Relaxed structures: Pm-3m SrTiO3(110) on Fm-3m CaF2(110)

1 cell of SrTiO3(110) on 1 of CaF2(110), with [001] along [1-10]; the film is strained by −1.7% and −1.7% in the plane and +1.1% along its normal. The learned potential PET-MAD placed the film on the substrate, for up to three pairs of terminations. DFT then relaxed up to 6 Å on each side of the interface, with the rest of the substrate held and the rest of the film rigid, and the same atoms of each slab alone.

The strained slab of Pm-3m SrTiO3(110) alone (21 O, 7 Sr and 7 Ti atoms), relaxed in r2SCAN+rVV10:
35
Lattice="3.8374 0 0 0 5.4269 0 0 0 32" pbc="T T F"
O 0.01 4.141 6.575
O 1.929 0.555 7.437
Ti 0.01 0.127 7.595
Sr 1.928 3.028 7.662
O 0.01 1.879 8.916
O 0.01 4.617 9.159
Ti 0.008 3.032 10.4
O 1.928 3.119 10.406
Sr 1.928 0.358 10.453
O 0.01 1.704 11.767
O 0.01 4.418 11.854
Ti 0.009 0.356 13.203
O 1.928 0.356 13.203
Sr 1.928 3.069 13.203
O 0.009 1.713 14.598
O 0.009 4.426 14.598
Sr 1.928 0.356 15.993
Ti 0.009 3.069 15.993
O 1.928 3.069 15.993
O 0.009 1.713 17.389
O 0.009 4.426 17.389
Ti 0.009 0.356 18.784
O 1.928 0.356 18.784
Sr 1.928 3.069 18.784
O 0.009 1.713 20.18
O 0.009 4.426 20.18
Sr 1.929 0.33 21.538
Ti 0.01 3.007 21.586
O 1.929 3.087 21.578
O 0.011 4.573 22.855
O 0.009 1.835 23.055
Sr 1.928 2.987 24.32
Ti 0.01 0.082 24.413
O 1.929 0.521 24.578
O 0.01 4.095 25.436
